Relaxed crystal structures

Sc3VO (P4/mmm), relaxed in r2SCAN:
{"group": "P4/mmm", "cell": {"a": 4.579, "c": 4.189}, "sites": [["Sc", "1a", 0, 0, 0], ["Sc", "2e", 0, 0.5, 0.5], ["V", "1c", 0.5, 0.5, 0], ["O", "1b", 0, 0, 0.5]]}

Ti3CrO (Pm-3m), relaxed in r2SCAN:
{"group": "Pm-3m", "cell": {"a": 4.112}, "sites": [["Ti", "3c", 0, 0.5, 0.5], ["Cr", "1a", 0, 0, 0], ["O", "1b", 0.5, 0.5, 0.5]]}

Ti3MnO (Pm-3m), relaxed in r2SCAN:
{"group": "Pm-3m", "cell": {"a": 4.098}, "sites": [["Ti", "3c", 0, 0.5, 0.5], ["Mn", "1a", 0, 0, 0], ["O", "1b", 0.5, 0.5, 0.5]]}

Zr3VO (Pm-3m), relaxed in r2SCAN:
{"group": "Pm-3m", "cell": {"a": 4.451}, "sites": [["Zr", "3c", 0, 0.5, 0.5], ["V", "1a", 0, 0, 0], ["O", "1b", 0.5, 0.5, 0.5]]}

V3MnO (P4/mmm), relaxed in r2SCAN:
{"group": "P4/mmm", "cell": {"a": 4.091, "c": 3.808}, "sites": [["V", "1a", 0, 0, 0], ["V", "2e", 0, 0.5, 0.5], ["Mn", "1c", 0.5, 0.5, 0], ["O", "1b", 0, 0, 0.5]]}

V3MnO (Pm-3m), no spin, relaxed in r2SCAN:
{"group": "Pm-3m", "cell": {"a": 3.847}, "sites": [["V", "3c", 0, 0.5, 0.5], ["Mn", "1a", 0, 0, 0], ["O", "1b", 0.5, 0.5, 0.5]]}

Mn3AlB (Pm-3m), relaxed in SCAN:
{"group": "Pm-3m", "cell": {"a": 4.02}, "sites": [["Mn", "3c", 0, 0.5, 0.5], ["Al", "1a", 0, 0, 0], ["B", "1b", 0.5, 0.5, 0.5]]}

Mn3SiB (Pm-3m), relaxed in r2SCAN:
{"group": "Pm-3m", "cell": {"a": 4.006}, "sites": [["Mn", "3c", 0, 0.5, 0.5], ["Si", "1a", 0, 0, 0], ["B", "1b", 0.5, 0.5, 0.5]]}

LaMnGa3 (Pm-3m), relaxed in SCAN:
{"group": "Pm-3m", "cell": {"a": 4.649}, "sites": [["Ga", "3c", 0, 0.5, 0.5], ["La", "1a", 0, 0, 0], ["Mn", "1b", 0.5, 0.5, 0.5]]}

BaMnGa3 (Pm-3m), relaxed in SCAN:
{"group": "Pm-3m", "cell": {"a": 4.794}, "sites": [["Ga", "3c", 0, 0.5, 0.5], ["Ba", "1a", 0, 0, 0], ["Mn", "1b", 0.5, 0.5, 0.5]]}

BaMnIn3 (Pm-3m), relaxed in r2SCAN:
{"group": "Pm-3m", "cell": {"a": 5.219}, "sites": [["In", "3c", 0, 0.5, 0.5], ["Ba", "1a", 0, 0, 0], ["Mn", "1b", 0.5, 0.5, 0.5]]}

RbMnGa3 (Pm-3m), relaxed in r2SCAN:
{"group": "Pm-3m", "cell": {"a": 4.798}, "sites": [["Ga", "3c", 0, 0.5, 0.5], ["Rb", "1a", 0, 0, 0], ["Mn", "1b", 0.5, 0.5, 0.5]]}

LaCrGa3 (Pm-3m), relaxed in SCAN:
{"group": "Pm-3m", "cell": {"a": 4.675}, "sites": [["Ga", "3c", 0, 0.5, 0.5], ["La", "1a", 0, 0, 0], ["Cr", "1b", 0.5, 0.5, 0.5]]}

AcMnGa3 (Pm-3m), relaxed in SCAN:
{"group": "Pm-3m", "cell": {"a": 4.728}, "sites": [["Ga", "3c", 0, 0.5, 0.5], ["Ac", "1a", 0, 0, 0], ["Mn", "1b", 0.5, 0.5, 0.5]]}

KMnGa3 (Pm-3m), relaxed in r2SCAN:
{"group": "Pm-3m", "cell": {"a": 4.731}, "sites": [["Ga", "3c", 0, 0.5, 0.5], ["K", "1a", 0, 0, 0], ["Mn", "1b", 0.5, 0.5, 0.5]]}
